Relaxed surfaces of Cu2HgSnTe4 (I-42m)

Miller indices refer to the conventional cell with roughly a = 6.3 Å, c = 12.6 Å. A slab's termination, or an adsorbate's site, needn't be the most stable one. Unless it was free, the lattice is the bulk crystal's, which may come from another functional.

A (001) slab with O added as an adsorbate (Cu4Hg2OSn2Te8), relaxed in RPBE with the first 11 atoms held:
17
Lattice="6.4177 0 0 0 6.4177 0 0 0 26.9311" pbc="T T F"
Cu 0 3.209 7.122
Te 1.793 1.541 7.252
Te 4.624 4.876 7.252
Hg 0 0 8.988
Sn 3.209 3.209 9.094
Te 4.812 1.616 10.86
Te 1.605 4.801 10.86
Cu 3.209 0 12.203
Cu 0 3.209 12.229
Te 1.604 1.592 13.571
Te 4.814 4.825 13.571
Sn 6.296 0.081 15.306
Hg 3.321 3.165 15.48
O 0.375 4.904 16.466
Te 5.172 1.704 17.292
Cu 3.47 6.356 17.489
Te 1.927 4.453 17.628

A (001) slab with CO added as an adsorbate (CCu4Hg2OSn2Te8), relaxed in RPBE with the first 11 atoms held:
18
Lattice="6.4177 0 0 0 6.4177 0 0 0 26.9311" pbc="T T F"
Cu 0 3.209 7.122
Te 1.793 1.541 7.252
Te 4.624 4.876 7.252
Hg 0 0 8.988
Sn 3.209 3.209 9.094
Te 4.812 1.616 10.86
Te 1.605 4.801 10.86
Cu 3.209 0 12.203
Cu 0 3.209 12.229
Te 1.604 1.592 13.571
Te 4.814 4.825 13.571
Sn 0.018 6.41 15.323
Hg 3.219 3.175 15.439
Te 4.913 1.568 17.147
Te 1.464 4.786 17.156
Cu 3.522 6.011 18.061
C 4.144 5.34 19.678
O 4.511 4.975 20.704

A (001) slab with H added as an adsorbate (Cu4HHg2Sn2Te8), relaxed in RPBE with the first 11 atoms held:
17
Lattice="6.4177 0 0 0 6.4177 0 0 0 26.9311" pbc="T T F"
Cu 0 3.209 7.122
Te 1.793 1.541 7.252
Te 4.624 4.876 7.252
Hg 0 0 8.988
Sn 3.209 3.209 9.094
Te 4.812 1.616 10.86
Te 1.605 4.801 10.86
Cu 3.209 0 12.203
Cu 0 3.209 12.229
Te 1.604 1.592 13.571
Te 4.814 4.825 13.571
Hg 3.356 3.039 15.369
Sn 0.231 6.2 15.408
Te 5.207 1.627 17.137
Te 1.961 4.401 17.704
Cu 3.696 6.179 17.651
H 3.529 4.741 18.554
